Relaxed structures: La3IrIn3Sn2

One point defect at a time was put into La3IrIn3Sn2: In vacancy; Ir-on-In antisite; La vacancy. The perfect cell has 27 atoms. Its lattice was held, and the atoms relaxed.

La3IrIn3Sn2 (P31m), relaxed in r2SCAN:
{"group": "P31m", "cell": {"a": 7.778, "c": 4.607}, "sites": [["In", "3c", 0, 0.2283, 0.5001], ["Ir", "1a", 0, 0, 0.0003], ["La", "3c", 0, 0.6112, 0.9999], ["Sn", "2b", "1/3", "2/3", 0.5]]}

La3IrIn3Sn2 (P31m), relaxed in PBEsol:
{"group": "P31m", "cell": {"a": 7.682, "c": 4.545}, "sites": [["In", "3c", 0, 0.2303, 0.5], ["Ir", "1a", 0, 0, 0.0002], ["La", "3c", 0, 0.6095, 0.9999], ["Sn", "2b", "1/3", "2/3", 0.5]]}

A neutral In vacancy in La3IrIn3Sn2 (P31m), 27-atom cell, relaxed in r2SCAN:
26
Lattice="7.778 0 4.6068 -3.889 6.736 4.6068 -3.889 -6.736 4.6068" pbc="T T T"
In -0.883 -1.422 2.306
In 1.673 0.054 2.306
Ir -3.745 6.486 4.545
La -2.466 -4.176 4.631
La 4.85 0.048 4.631
La -2.909 0.072 4.587
La 1.392 2.556 4.587
La -2.365 4.096 4.555
La 1.509 -2.614 4.654
Ir 0.131 -0.226 4.664
Sn -0.049 -4.491 6.938
Sn -3.885 -2.219 6.875
Sn 3.913 -2.203 6.938
In -0.907 1.57 6.94
Sn -3.917 2.311 6.917
Sn 3.864 2.255 6.875
Sn -0.043 4.548 6.917
In -0.939 -1.536 6.96
In 1.8 0.046 6.96
La 1.507 -2.609 9.218
La -3.063 0.033 9.208
Ir -0.006 0.011 9.212
La 1.503 2.669 9.208
In -0.936 -1.587 11.456
In 1.843 0.017 11.456
In -0.865 1.498 11.517

A neutral In vacancy in La3IrIn3Sn2 (P31m), 27-atom cell, relaxed in PBEsol:
26
Lattice="7.6823 0 4.5452 -3.8411 6.6531 4.5452 -3.8411 -6.6531 4.5452" pbc="T T T"
In -0.883 -1.417 2.278
In 1.669 0.057 2.278
La -2.895 0.069 4.531
La 1.388 2.542 4.531
La -2.335 4.045 4.498
Ir -3.712 6.429 4.483
La -2.422 -4.112 4.566
La 1.496 -2.591 4.595
Ir 0.117 -0.202 4.604
La 4.772 0.041 4.566
Sn -0.038 -4.435 6.847
Sn -3.852 -2.22 6.786
Sn 3.86 -2.185 6.847
In -0.897 1.554 6.846
Sn 3.848 2.226 6.786
Sn -3.864 2.287 6.823
Sn -0.049 4.49 6.823
In -0.94 -1.534 6.871
In 1.799 0.047 6.871
La 1.495 -2.589 9.091
La -3.041 0.031 9.081
Ir -0.006 0.01 9.085
La 1.494 2.649 9.081
In -0.93 -1.58 11.295
In 1.833 0.015 11.295
In -0.862 1.493 11.36

A neutral Ir-on-In antisite in La3IrIn3Sn2 (P31m), 27-atom cell, relaxed in r2SCAN:
27
Lattice="7.778 0 4.6068 -3.889 6.736 4.6068 -3.889 -6.736 4.6068" pbc="T T T"
Ir -0.996 1.725 2.171
In -0.939 -1.287 2.302
In 1.584 0.17 2.302
Ir -3.815 6.607 4.519
La 1.498 -2.595 4.605
La -2.901 0.085 4.567
La 1.377 2.555 4.567
La -2.367 4.1 4.621
La -2.525 -4.168 4.662
Ir 0.091 -0.157 4.692
La 4.872 0.103 4.662
Sn -0.021 -4.495 6.907
Sn -3.95 -2.34 6.915
Sn 3.903 -2.23 6.907
In -0.919 -1.579 6.948
In 1.827 0.007 6.948
Sn -3.886 2.24 6.941
Sn 4.002 2.251 6.915
Sn 0.003 4.486 6.941
In -0.876 1.518 6.996
La 1.541 -2.669 9.227
La -3.069 -0.036 9.214
Ir 0.016 -0.027 9.213
La 1.566 2.64 9.214
In -0.855 1.481 11.434
In -0.882 -1.608 11.486
In 1.834 -0.04 11.486

A neutral Ir-on-In antisite in La3IrIn3Sn2 (P31m), 27-atom cell, relaxed in PBEsol:
27
Lattice="7.6823 0 4.5452 -3.8411 6.6531 4.5452 -3.8411 -6.6531 4.5452" pbc="T T T"
Ir -0.949 1.644 2.204
In -0.923 -1.342 2.278
In 1.624 0.128 2.278
La -2.892 0.08 4.51
La 1.377 2.545 4.51
Ir -3.778 6.543 4.477
La -2.477 -4.113 4.596
La 1.483 -2.569 4.553
Ir 0.064 -0.111 4.612
La 4.8 0.089 4.596
La -2.332 4.039 4.558
Sn -0.018 -4.439 6.814
Sn -3.91 -2.328 6.815
Sn 3.853 -2.204 6.814
In -0.919 -1.56 6.844
In 1.811 0.016 6.844
Sn -3.851 2.234 6.849
Sn 3.971 2.222 6.815
Sn -0.009 4.452 6.849
In -0.881 1.526 6.894
La 1.518 -2.629 9.083
La -3.04 -0.03 9.08
Ir 0.015 -0.025 9.087
La 1.546 2.618 9.08
In -0.875 -1.589 11.331
In 1.814 -0.037 11.331
In -0.862 1.492 11.286

A neutral La vacancy in La3IrIn3Sn2 (P31m), 27-atom cell, relaxed in r2SCAN:
26
Lattice="7.778 0 4.6068 -3.889 6.736 4.6068 -3.889 -6.736 4.6068" pbc="T T T"
In -0.889 -1.543 2.3
In 1.781 -0.002 2.3
In -0.893 1.547 2.313
La -2.407 -4.135 4.612
La 1.512 -2.619 4.626
La -3.042 -0.047 4.608
Ir 0.012 -0.021 4.623
La 4.784 0.017 4.612
La 1.562 2.611 4.608
La -2.376 4.116 4.584
Sn 0.012 -4.483 6.943
Sn -3.885 -2.267 6.89
Sn 3.876 -2.252 6.943
In -0.891 1.544 6.854
Sn -3.9 2.248 6.902
Sn 3.906 2.231 6.89
Sn 0.003 4.501 6.902
In -0.835 -1.568 7.041
In 1.775 -0.061 7.041
La -3.04 0.026 9.21
Ir -0.125 0.217 9.209
La 1.498 2.646 9.21
In -0.822 -1.562 11.387
In 1.763 -0.069 11.387
In -0.902 1.562 11.564
Ir 0.004 -0.007 13.805

A neutral La vacancy in La3IrIn3Sn2 (P31m), 27-atom cell, relaxed in PBEsol:
26
Lattice="7.6823 0 4.5452 -3.8411 6.6531 4.5452 -3.8411 -6.6531 4.5452" pbc="T T T"
In -0.883 -1.542 2.276
In 1.777 -0.006 2.276
In -0.884 1.53 2.278
La -3.007 -0.033 4.54
La 1.533 2.588 4.54
La -2.34 4.054 4.526
La -2.348 -4.081 4.557
La 1.507 -2.61 4.56
Ir 0.013 -0.022 4.563
La 4.708 -0.007 4.557
Sn -3.847 -2.237 6.777
In -0.894 1.549 6.756
Sn -3.854 2.215 6.808
Sn 3.861 2.213 6.777
Sn 0.009 4.445 6.808
Sn 0.023 -4.424 6.873
Sn 3.819 -2.232 6.873
In -0.841 -1.551 6.929
In 1.764 -0.048 6.929
La -3.015 0.02 9.086
Ir -0.128 0.221 9.082
La 1.491 2.621 9.086
In -0.825 -1.549 11.244
In 1.754 -0.06 11.244
In -0.897 1.554 11.422
Ir 0.005 -0.009 13.623
